Relaxed crystal structures

Ag3PTe4 (Pmn21), relaxed in r2SCAN+rVV10:
{"group": "Pmn2_1", "cell": {"a": 8.651, "b": 7.583, "c": 7.243}, "sites": [["Ag", "2a", 0, 0.1494, 0], ["Ag", "4b", 0.2335, 0.3052, 0.4507], ["P", "2a", 0, 0.819, 0.4723], ["Te", "2a", 0, 0.1173, 0.6102], ["Te", "2a", 0, 0.8065, 0.1286], ["Te", "4b", 0.2344, 0.6547, 0.5783]]}

MgBe3Te4 (Pmn21), relaxed in r2SCAN+rVV10:
{"group": "Pmn2_1", "cell": {"a": 8.247, "b": 7.125, "c": 6.782}, "sites": [["Be", "2a", 0, 0.1787, 0], ["Be", "4b", 0.2511, 0.3369, 0.5], ["Mg", "2a", 0, 0.837, 0.4984], ["Te", "2a", 0, 0.2004, 0.6374], ["Te", "2a", 0, 0.8428, 0.0917], ["Te", "4b", 0.2693, 0.6536, 0.6374]]}

MgBe3Te4 (Pmc21), relaxed in r2SCAN+rVV10:
{"group": "Pmc2_1", "cell": {"a": 8.307, "b": 7.118, "c": 6.736}, "sites": [["Mg", "2a", 0, 0.1683, 0.498], ["Be", "4c", 0.2656, 0.3398, 0.0006], ["Be", "2b", 0.5, 0.1651, 0.4979], ["Te", "2a", 0, 0.2069, 0.9035], ["Te", "4c", 0.2738, 0.3421, 0.3651], ["Te", "2b", 0.5, 0.1602, 0.8682]]}

MgBe4Te5 (Cmc21), relaxed in r2SCAN+rVV10:
{"group": "Cmc2_1", "cell": {"a": 20.609, "b": 7.059, "c": 6.69}, "sites": [["Mg", "4a", 0, 0.1706, 0.498], ["Be", "8b", 0.1064, 0.3401, 0.0045], ["Be", "8b", 0.2051, 0.1657, 0.5017], ["Te", "4a", 0, 0.2088, 0.9068], ["Te", "8b", 0.1128, 0.3406, 0.3695], ["Te", "8b", 0.1997, 0.1621, 0.873]]}

MgBe3Te4 (P63mc), relaxed in r2SCAN+rVV10:
{"group": "P6_3mc", "cell": {"a": 8.248, "c": 6.792}, "sites": [["Mg", "2b", "1/3", "2/3", 0], ["Be", "6c", 0.8378, 0.1622, -0.0061], ["Te", "2b", "1/3", "2/3", 0.4034], ["Te", "6c", 0.8446, 0.1554, 0.3568]]}
